Relaxed structures: F-43m CdSe(110) on P63/mmc BN(0001)

2 cells of CdSe(110) on 10 of BN(0001), with [1-10] along [1-100]; the film is strained by +2.4% and +0.3% in the plane and −1.5% along its normal. The learned potential PET-MAD placed the film on the substrate, for up to three pairs of terminations. DFT then relaxed up to 6 Å on each side of the interface, with the rest of the substrate held and the rest of the film rigid, and the same atoms of each slab alone.

The interface (60 B, 22 Cd, 60 N and 22 Se atoms), relaxed in r2SCAN+rVV10:
164
Lattice="0 4.3341 0 -12.5114 0 0 0 0 56" pbc="T T F"
N -11.244 0.723 7.262
N -8.742 0.723 7.262
N -6.239 0.723 7.262
N -3.737 0.723 7.262
N -1.235 0.723 7.262
B -12.495 1.445 7.262
B -9.992 1.445 7.262
B -7.49 1.445 7.262
B -4.988 1.445 7.262
B -2.486 1.445 7.262
N -12.495 2.89 7.262
N -9.993 2.89 7.262
N -7.49 2.89 7.262
N -4.988 2.89 7.262
N -2.486 2.89 7.262
B -11.244 3.612 7.262
B -8.741 3.612 7.262
B -6.239 3.612 7.262
B -3.737 3.612 7.262
B -1.234 3.612 7.262
B -11.27 0.713 10.585
B -8.768 0.713 10.585
B -6.265 0.713 10.585
B -3.763 0.713 10.585
B -1.261 0.713 10.585
N -10.019 1.436 10.585
N -7.517 1.436 10.585
N -5.014 1.436 10.585
N -2.512 1.436 10.585
N -0.01 1.436 10.585
B -10.019 2.88 10.585
B -7.516 2.88 10.585
B -5.014 2.88 10.585
B -2.512 2.88 10.585
B -0.01 2.88 10.585
N -11.27 3.603 10.585
N -8.768 3.603 10.585
N -6.266 3.603 10.585
N -3.763 3.603 10.585
N -1.261 3.603 10.585
N -11.26 0.722 13.954
N -8.758 0.722 13.954
N -6.256 0.722 13.954
N -3.753 0.722 13.954
N -1.251 0.722 13.954
B -10.009 1.445 13.954
B -7.507 1.445 13.954
B -5.005 1.445 13.954
B -2.502 1.445 13.954
B 0 1.445 13.954
N -10.009 2.889 13.954
N -7.507 2.889 13.954
N -5.005 2.889 13.954
N -2.502 2.889 13.954
N 0 2.889 13.954
B -11.26 3.612 13.954
B -8.758 3.612 13.954
B -6.256 3.612 13.954
B -3.753 3.612 13.954
B -1.251 3.612 13.954
B -11.26 0.722 17.189
B -8.758 0.722 17.189
B -6.256 0.722 17.189
B -3.753 0.722 17.189
B -1.251 0.722 17.189
N -10.009 1.445 17.189
N -7.507 1.445 17.189
N -5.005 1.445 17.189
N -2.502 1.445 17.189
N 0 1.445 17.189
B -10.009 2.889 17.189
B -7.507 2.889 17.189
B -5.005 2.889 17.189
B -2.502 2.889 17.189
B 0 2.889 17.189
N -11.26 3.612 17.189
N -8.758 3.612 17.189
N -6.256 3.612 17.189
N -3.753 3.612 17.189
N -1.251 3.612 17.189
N -11.257 0.731 20.532
N -8.755 0.734 20.53
N -6.253 0.735 20.536
N -3.751 0.733 20.536
N -1.248 0.732 20.533
B -12.508 1.454 20.532
B -10.007 1.455 20.53
B -7.504 1.457 20.532
B -5.001 1.456 20.535
B -2.499 1.454 20.533
N -12.509 2.898 20.533
N -10.006 2.9 20.53
N -7.504 2.902 20.532
N -5.003 2.901 20.537
N -2.499 2.899 20.534
B -11.259 3.621 20.531
B -8.755 3.623 20.531
B -6.253 3.624 20.534
B -3.751 3.622 20.535
B -1.248 3.621 20.533
B -8.761 0.744 23.844
N -2.508 1.465 23.847
B -10.013 2.914 23.842
B -7.511 2.912 23.849
B -2.506 2.91 23.846
N -8.762 3.634 23.813
N -1.255 3.632 23.833
B -11.266 0.744 23.868
B -6.263 0.743 23.881
B -3.758 0.742 23.87
B -1.255 0.742 23.853
N -10.015 1.468 23.862
N -7.511 1.468 23.853
N -5.011 1.466 23.9
N -0.004 1.467 23.871
B -5.01 2.912 23.876
B -0.006 2.91 23.861
N -11.266 3.634 23.873
N -6.26 3.633 23.879
N -3.759 3.632 23.863
Se -8.579 0.047 27.165
Se -2.354 0.041 27.17
Cd -9.818 2.214 27.824
Cd -3.583 2.207 27.833
Cd -0.88 0.04 29.336
Cd -7.137 0.047 29.351
Se -11.845 2.207 29.459
Se -5.597 2.213 29.477
Se -8.706 0.033 31.536
Se -2.444 0.038 31.53
Cd -10.25 2.2 31.597
Cd -3.987 2.205 31.603
Cd -7.152 0.033 33.686
Cd -0.896 0.033 33.686
Se -11.868 2.2 33.685
Se -5.612 2.2 33.685
Se -8.74 0.033 35.814
Se -2.484 0.033 35.814
Cd -10.279 2.2 35.815
Cd -4.024 2.2 35.815
Cd -7.152 0.033 37.944
Cd -0.896 0.033 37.944
Se -11.868 2.2 37.943
Se -5.612 2.2 37.943
Se -8.74 0.033 40.072
Se -2.484 0.033 40.072
Cd -10.279 2.2 40.073
Cd -4.024 2.2 40.073
Cd -7.152 0.033 42.202
Cd -0.896 0.033 42.202
Se -11.868 2.2 42.201
Se -5.612 2.2 42.201
Cd -10.238 2.211 44.273
Cd -3.983 2.211 44.273
Se -8.695 0.045 44.361
Se -2.44 0.045 44.361
Se -11.847 2.221 46.403
Se -5.591 2.221 46.403
Cd -7.131 0.054 46.564
Cd -0.875 0.054 46.564
Cd -9.806 2.224 48.012
Cd -3.55 2.224 48.012
Se -8.593 0.056 48.737
Se -2.337 0.056 48.737

The strained slab of F-43m CdSe(110) alone (22 Cd and 22 Se atoms), relaxed in r2SCAN+rVV10:
44
Lattice="0 4.3341 0 -12.5114 0 0 0 0 35.84" pbc="T T F"
Se -8.6 0.046 7.127
Se -2.342 0.049 7.126
Cd -9.814 2.214 7.852
Cd -3.555 2.217 7.852
Cd -7.136 0.044 9.299
Cd -0.883 0.046 9.3
Se -11.856 2.213 9.462
Se -5.598 2.212 9.46
Se -8.704 0.035 11.504
Se -2.448 0.035 11.504
Cd -10.246 2.203 11.591
Cd -3.99 2.202 11.591
Cd -7.16 0.024 13.663
Cd -0.904 0.024 13.663
Se -11.876 2.191 13.662
Se -5.62 2.191 13.662
Se -8.748 0.024 15.791
Se -2.492 0.024 15.791
Cd -10.287 2.191 15.792
Cd -4.032 2.191 15.792
Cd -7.16 0.024 17.921
Cd -0.904 0.024 17.921
Se -11.876 2.191 17.92
Se -5.62 2.191 17.92
Se -8.748 0.024 20.049
Se -2.492 0.024 20.049
Cd -10.287 2.191 20.05
Cd -4.032 2.191 20.05
Cd -7.16 0.024 22.179
Cd -0.904 0.024 22.179
Se -11.876 2.191 22.178
Se -5.62 2.191 22.178
Cd -10.246 2.202 24.249
Cd -3.991 2.202 24.249
Se -8.703 0.035 24.338
Se -2.448 0.035 24.338
Se -11.855 2.212 26.38
Se -5.599 2.212 26.38
Cd -7.139 0.045 26.541
Cd -0.883 0.045 26.541
Cd -9.814 2.214 27.989
Cd -3.558 2.214 27.989
Se -8.601 0.046 28.714
Se -2.345 0.046 28.714
